Relaxed structures: bilayer CrP2S7

The layers stand free in vacuum.

One layer alone (CrP2S7), relaxed in r2SCAN+rVV10:
10
Lattice="6.2971 0.0468 0 -0.5843 6.2701 0 0 0 25.92" pbc="T T F"
S 2.514 2.446 14.288
S 2.912 5.564 14.606
S 5.586 3.733 14.949
P 2.649 0.86 15.543
Cr 3.461 3.713 16.045
S 0.615 0.547 16.05
P -0.079 4.761 16.549
S 3.659 1.598 17.14
S 1.565 4.069 17.484
S 4.628 4.781 17.803
